Relaxed surfaces of WP (Pnma)

Miller indices refer to the conventional cell with roughly a = 5.7 Å, b = 3.2 Å, c = 6.2 Å. A slab's termination, or an adsorbate's site, needn't be the most stable one. Unless it was free, the lattice is the bulk crystal's, which may come from another functional.

A (101) slab (12 P and 12 W atoms), relaxed in PBEsol:
24
Lattice="3.2253 0 0 0 8.4309 0 0 0 26.3523" pbc="T T F"
P 0.806 7.408 7.425
P 0.806 2.652 7.873
W 2.419 0.68 8.18
W 0.806 5.067 8.322
W 2.419 3.281 9.66
W 0.806 7.622 9.863
P 2.419 5.702 9.977
P 2.419 0.917 10.571
P 0.806 2.919 11.563
P 0.806 6.528 12.119
W 2.419 4.644 12.328
W 0.806 0.539 12.444
W 2.419 7.128 13.909
W 0.806 3.023 14.024
P 2.419 1.139 14.233
P 2.419 4.748 14.789
P 0.806 6.751 15.781
P 0.806 1.965 16.375
W 2.419 0.045 16.489
W 0.806 4.386 16.692
W 2.419 2.6 18.03
W 0.806 6.987 18.172
P 2.419 5.015 18.479
P 2.419 0.259 18.927

A (011) slab (16 P and 16 W atoms), relaxed in PBEsol:
32
Lattice="5.6851 0 0 0 7.0116 0 0 0 25.134" pbc="T T F"
P 3.882 0.734 7.34
P 4.646 4.24 7.34
W 5.679 2.08 8.281
W 2.849 5.586 8.281
W 2.921 2.842 8.536
W 5.607 6.348 8.536
P 1.845 0.721 9.073
P 0.998 4.227 9.073
P 4.654 2.799 10.283
P 3.874 6.304 10.283
W 0.091 0.699 10.934
W 2.752 4.205 10.934
W 2.9 1.365 11.301
W 5.627 4.871 11.301
P 1.042 2.778 12.035
P 1.801 6.284 12.035
P 4.644 1.266 13.099
P 3.884 4.772 13.099
W 2.785 2.679 13.833
W 0.058 6.185 13.833
W 5.595 3.346 14.2
W 2.933 6.851 14.2
P 1.031 1.246 14.851
P 1.811 4.752 14.851
P 3.84 3.324 16.061
P 4.687 6.829 16.061
W 2.765 1.202 16.598
W 0.078 4.708 16.598
W 0.006 1.965 16.853
W 2.836 5.47 16.853
P 1.803 3.31 17.794
P 1.039 6.816 17.794

A (210) slab (20 P and 20 W atoms), relaxed in PBEsol:
40
Lattice="6.2257 0 0 0 8.5983 0 0 0 24.9192" pbc="T T F"
P 3.696 1.224 7.366
P 5.642 5.523 7.366
W 4.991 3.25 7.908
W 4.348 7.549 7.908
P 0.623 2.076 8.694
P 2.49 6.375 8.694
W 2.025 0.157 8.884
W 1.088 4.456 8.884
P 3.378 3.774 9.484
P 5.96 8.074 9.484
W 4.357 1.392 9.763
W 4.982 5.691 9.763
W 1.964 2.435 10.914
W 1.149 6.734 10.914
P 2.722 0.094 11.143
P 0.391 4.393 11.143
P 5.857 1.814 11.64
P 3.481 6.113 11.64
W 4.284 3.756 11.869
W 5.055 8.055 11.869
W 1.171 0.543 13.051
W 1.942 4.842 13.051
P 2.744 2.485 13.279
P 0.369 6.785 13.279
P 5.835 4.205 13.776
P 3.504 8.504 13.776
W 5.077 1.864 14.005
W 4.262 6.163 14.005
W 1.244 2.907 15.156
W 1.869 7.207 15.156
P 0.266 0.525 15.436
P 2.847 4.824 15.436
W 5.138 4.142 16.035
W 4.201 8.441 16.035
P 3.736 2.223 16.225
P 5.602 6.523 16.225
W 1.878 1.049 17.011
W 1.235 5.348 17.011
P 0.583 3.075 17.553
P 2.53 7.374 17.553

A (102) slab (16 P and 16 W atoms), relaxed in PBEsol:
32
Lattice="3.2253 0 0 0 12.963 0 0 0 26.6929" pbc="T T F"
P 0.806 10.143 7.542
P 0.806 6.517 8.116
W 2.419 8.38 8.319
W 2.419 11.308 8.991
W 0.806 4.626 9.707
P 0.806 2.233 9.992
W 0.806 7.509 10.369
P 2.419 9.394 10.491
P 0.806 11.57 10.771
W 2.419 0.525 10.877
P 2.419 5.73 11.098
W 2.419 3.35 11.593
W 0.806 9.607 12.379
P 0.806 7.186 12.847
W 0.806 12.486 13.022
P 2.419 1.386 13.174
P 0.806 3.601 13.519
W 2.419 5.463 13.67
P 2.419 10.763 13.846
W 2.419 8.343 14.314
W 0.806 1.637 15.1
P 0.806 12.22 15.595
W 0.806 4.461 15.816
P 2.419 6.379 15.922
P 0.806 8.556 16.202
W 2.419 10.44 16.324
P 2.419 2.753 16.701
W 2.419 0.361 16.986
W 0.806 6.642 17.702
W 0.806 9.569 18.374
P 2.419 11.432 18.577
P 2.419 7.807 19.151
